Relaxed structures: I-43d Sc4C3(100) on I41/a ZrGeO4(001)

1 cell of Sc4C3(100) on 2 of ZrGeO4(001), with [010] along [110]; the film is strained by −4.3% and −4.3% in the plane and +1.8% along its normal. The learned potential PET-MAD placed the film on the substrate, for up to three pairs of terminations. DFT then relaxed up to 6 Å on each side of the interface, with the rest of the substrate held and the rest of the film rigid, and the same atoms of each slab alone.

The interface (39 C, 14 Ge, 56 O, 52 Sc and 14 Zr atoms), relaxed in r2SCAN+rVV10:
175
Lattice="4.8685 4.8685 0 -4.8685 4.8685 0 0 0 56" pbc="T T F"
O 1.043 1.234 6.8
O -1.047 3.633 6.8
O 1.043 6.102 6.8
O -1.047 8.502 6.8
Ge 0 4.867 7.534
Ge 0 9.735 7.534
Zr 2.433 2.433 7.762
Zr 2.433 7.302 7.762
O -3.622 3.982 8.472
O 1.246 3.982 8.472
O -1.246 5.753 8.472
O 3.622 5.753 8.472
O 1.318 1.591 9.502
O -1.319 3.276 9.502
O 1.318 6.46 9.502
O -1.319 8.145 9.502
Ge 0 2.434 10.326
Zr -2.434 4.867 10.317
Zr 2.434 4.867 10.317
Ge 0 7.303 10.326
O -0.842 1.128 11.178
O 0.843 3.741 11.177
O -0.842 5.996 11.178
O 0.843 8.61 11.177
O -1.594 3.732 12.099
O 3.275 3.732 12.099
O -3.275 6.005 12.099
O 1.594 6.005 12.099
Zr 0 0 12.967
Ge -2.434 2.434 12.967
Ge 2.434 2.434 12.967
Zr 0 4.869 12.967
O -1.137 1.594 13.835
O 1.137 3.275 13.835
O -1.137 6.463 13.835
O 1.137 8.143 13.835
O -1.137 4.028 14.738
O 3.732 4.028 14.738
O -3.732 5.709 14.738
O 1.137 5.709 14.738
Zr 0 2.434 15.605
Ge -2.434 4.869 15.605
Ge 2.434 4.869 15.605
Zr 0 7.303 15.605
O -3.275 3.571 16.473
O 1.594 3.571 16.473
O -1.594 6.166 16.473
O 3.275 6.166 16.473
O 0.84 1.297 17.376
O -0.84 3.571 17.376
O 0.84 6.166 17.376
O -0.84 8.44 17.376
Ge 0 0 18.244
Zr -2.434 2.434 18.244
Zr 2.434 2.434 18.244
Ge 0 4.869 18.244
O -3.571 4.028 19.112
O 1.297 4.028 19.112
O -1.297 5.709 19.112
O 3.571 5.709 19.112
O -1.296 3.3 19.983
O -1.313 8.121 19.987
O 1.272 1.633 20.055
O 1.308 6.437 20.125
Zr 2.478 4.813 20.847
Ge -0.019 2.513 20.911
Zr -2.462 4.859 20.907
Ge 0.002 7.337 20.895
O 0.777 8.699 21.633
O -0.959 1.251 21.745
O 0.804 3.875 21.733
O -0.85 6.185 21.936
O -1.598 3.788 22.624
O -3.275 5.92 22.636
O 3.228 3.787 22.662
Ge -2.151 7.082 23.393
Zr 4.668 5.052 23.491
Zr 0.035 4.664 23.778
O 1.982 6.086 23.872
Ge -2.481 3.062 24.022
O 1.281 2.944 24.208
O 0.745 8.442 24.192
O -1.07 6.356 24.578
C -1.305 3.543 25.389
O 4.339 5.393 25.527
Sc 0.468 2.439 25.984
Sc 2.407 6.058 25.97
C 1.418 4.331 26.727
Sc -0.425 5.473 26.909
Sc -1.684 7.899 26.977
C 0.724 7.354 27.324
C -2.855 6.106 27.378
Sc -2.273 3.58 27.614
Sc -4.687 4.97 27.635
C -1.057 1.836 28.2
Sc 0.681 3.074 28.807
Sc 2.053 5.487 28.786
C 3.164 3.611 29.158
C -0.424 4.943 29.168
Sc -2.289 6.02 29.545
Sc 0.167 7.398 29.528
C -3.505 4.279 30.078
Sc -0.378 0.622 30.607
Sc -1.759 3.069 30.604
C 0.71 2.503 30.998
C 2.027 6.056 30.993
Sc 2.588 3.592 31.372
Sc 0.145 4.97 31.37
C -1.067 6.715 31.911
Sc -2.81 5.502 32.445
Sc 0.677 7.929 32.444
C -1.727 3.621 32.822
C 4.461 4.941 32.823
Sc 0.15 2.537 33.202
Sc 2.582 6.025 33.203
C 1.369 4.28 33.738
Sc -0.374 5.497 34.275
Sc -1.758 7.933 34.274
C -2.843 6.056 34.655
C 0.711 7.376 34.654
Sc -2.281 3.592 35.033
Sc -4.723 4.97 35.031
C -1.067 1.847 35.572
Sc 0.677 3.06 36.105
Sc 2.058 5.502 36.107
C 3.142 3.621 36.484
C -0.408 4.941 36.485
Sc -2.287 6.025 36.865
Sc 0.15 7.405 36.864
C -3.5 4.28 37.4
Sc -0.374 0.629 37.937
Sc -1.758 3.064 37.936
C 0.711 2.507 38.316
C 2.026 6.056 38.317
Sc 2.588 3.592 38.695
Sc 0.145 4.97 38.693
C -1.067 6.715 39.234
Sc -2.81 5.502 39.769
Sc 0.677 7.929 39.767
C -1.727 3.621 40.146
C 4.461 4.941 40.147
Sc 0.15 2.537 40.525
Sc 2.582 6.025 40.526
C 1.369 4.28 41.062
Sc -0.374 5.497 41.598
Sc -1.758 7.933 41.598
C -2.843 6.056 41.978
C 0.711 7.376 41.977
Sc -2.281 3.592 42.357
Sc -4.723 4.97 42.355
C -1.067 1.847 42.896
Sc 0.677 3.06 43.429
Sc 2.058 5.502 43.43
C 3.126 3.64 43.802
C -0.39 4.9 43.754
Sc -2.234 6.046 44.151
Sc 0.152 7.435 44.228
C -3.51 4.343 44.734
Sc -0.419 0.624 45.266
Sc -1.782 3.115 45.265
C 2.058 6.082 45.602
C 0.617 2.541 45.75
Sc 0.177 4.978 46.001
Sc 2.547 3.548 46.076
C -1.111 6.651 46.074
Sc -2.911 5.405 46.936
Sc 0.239 7.698 47.363
C -1.733 3.664 47.641
C 4.343 4.875 47.63
Sc 2.651 6.283 47.686
Sc 0.416 2.682 48.005
C 1.1 4.858 48.386
C -2.205 6.962 48.48
Sc -0.992 5.173 49.049
Sc 2.952 3.987 49.272

The strained slab of I-43d Sc4C3(100) alone (39 C and 52 Sc atoms), relaxed in r2SCAN+rVV10:
91
Lattice="4.8685 4.8685 0 -4.8685 4.8685 0 0 0 38.4" pbc="T T F"
Sc 1.091 2.766 7.295
Sc 2.289 6.659 7.553
C -0.821 3.062 7.995
C 1.962 4.594 8.199
Sc -0.239 5.279 8.572
C 0.728 7.436 8.902
Sc -1.499 7.893 8.909
C -2.892 6.194 8.959
Sc -0.065 0.558 9.17
Sc -2.332 3.7 9.648
C -1.124 1.866 10.498
Sc 0.634 3.097 10.493
Sc 2.098 5.439 10.584
C -0.366 5.029 10.804
C 3.176 3.559 10.994
Sc -2.286 6.064 11.315
Sc 0.217 7.399 11.297
C -3.42 4.26 11.853
Sc -0.33 0.603 12.352
Sc -1.735 2.975 12.452
C 0.728 2.507 12.771
C 1.985 6.011 12.835
Sc 2.594 3.566 13.173
Sc 0.152 4.944 13.171
C -1.06 6.689 13.712
Sc -2.804 5.475 14.246
Sc 0.683 7.903 14.245
C -1.721 3.595 14.623
C 4.467 4.915 14.624
Sc 0.157 2.51 15.003
Sc 2.588 5.998 15.004
C 1.375 4.254 15.539
Sc -0.368 5.471 16.076
Sc -1.752 7.906 16.075
C -2.836 6.029 16.456
C 0.717 7.349 16.455
Sc -2.275 3.566 16.835
Sc -4.717 4.944 16.833
C -1.06 1.82 17.374
Sc 0.683 3.034 17.906
Sc 2.065 5.475 17.908
C 3.148 3.595 18.285
C -0.401 4.915 18.286
Sc -2.28 5.998 18.666
Sc 0.157 7.379 18.665
C -3.494 4.254 19.201
Sc -0.368 0.603 19.738
Sc -1.752 3.038 19.737
C 0.717 2.481 20.117
C 2.032 6.029 20.118
Sc 2.594 3.566 20.496
Sc 0.152 4.944 20.494
C -1.06 6.689 21.035
Sc -2.804 5.475 21.57
Sc 0.683 7.903 21.568
C -1.721 3.595 21.947
C 4.467 4.915 21.948
Sc 0.157 2.51 22.327
Sc 2.588 5.998 22.328
C 1.375 4.254 22.863
Sc -0.368 5.471 23.399
Sc -1.752 7.906 23.399
C -2.836 6.029 23.78
C 0.717 7.349 23.778
Sc -2.275 3.566 24.158
Sc -4.717 4.944 24.156
C -1.06 1.82 24.697
Sc 0.683 3.034 25.23
Sc 2.065 5.475 25.232
C 3.132 3.614 25.603
C -0.384 4.874 25.555
Sc -2.228 6.019 25.953
Sc 0.159 7.409 26.029
C -3.504 4.317 26.535
Sc -0.413 0.598 27.067
Sc -1.776 3.088 27.066
C 2.065 6.056 27.403
C 0.623 2.514 27.551
Sc 0.183 4.951 27.803
Sc 2.553 3.522 27.878
C -1.105 6.624 27.875
Sc -2.905 5.379 28.737
Sc 0.245 7.671 29.164
C -1.727 3.638 29.442
C 4.349 4.849 29.431
Sc 2.658 6.256 29.488
Sc 0.422 2.655 29.806
C 1.107 4.831 30.187
C -2.198 6.935 30.281
Sc -0.985 5.147 30.85
Sc 2.958 3.961 31.073
